Relaxed structures: P-3m1 Ta2C(0001) on P-3m1 MgO2H2(0001)

1 cell of Ta2C(0001) on 1 of MgO2H2(0001), with [2-1-10] along [11-20]; the film is strained by +0.5% and +0.5% in the plane and −0.2% along its normal. The learned potential PET-MAD placed the film on the substrate, for up to three pairs of terminations. DFT then relaxed up to 6 Å on each side of the interface, with the rest of the substrate held and the rest of the film rigid, and the same atoms of each slab alone.

The interface (3 C, 8 H, 4 Mg, 8 O and 6 Ta atoms), relaxed in r2SCAN+rVV10:
29
Lattice="3.1197 0 0 -1.5599 2.7018 0 0 0 44.8" pbc="T T F"
H 1.571 0.891 6.644
O 1.565 0.896 7.599
Mg -1.555 2.698 8.622
O 0.007 1.796 9.668
H 0.002 1.798 10.628
H 1.56 0.901 11.249
O 1.56 0.901 12.213
Mg 0 0 13.251
O 0 1.801 14.289
H 0 1.801 15.254
H 1.56 0.901 15.822
O 1.56 0.901 16.787
Mg 0 0 17.825
O 0 1.801 18.863
H -0.001 1.803 19.824
H 1.561 0.905 20.443
O 1.561 0.906 21.405
Mg -0.006 0.009 22.438
O 0.023 1.794 23.523
H 0.7 1.403 24.255
Ta -0.427 2.054 25.877
C 2.693 0.253 27.111
Ta 1.14 1.15 28.342
Ta -0.439 2.062 30.799
C 2.681 0.261 32.045
Ta 1.121 1.161 33.291
Ta -0.433 2.066 35.705
C 2.686 0.265 36.938
Ta 1.122 1.165 38.194

The strained slab of P-3m1 Ta2C(0001) alone (3 C and 6 Ta atoms), relaxed in r2SCAN+rVV10:
9
Lattice="3.1197 0 0 -1.5599 2.7018 0 0 0 25.6" pbc="T T F"
Ta -0.403 2.046 6.649
C 2.724 0.24 7.864
Ta 1.173 1.136 9.102
Ta -0.419 2.055 11.554
C 2.701 0.254 12.8
Ta 1.141 1.154 14.047
Ta -0.413 2.059 16.461
C 2.706 0.258 17.694
Ta 1.142 1.158 18.95
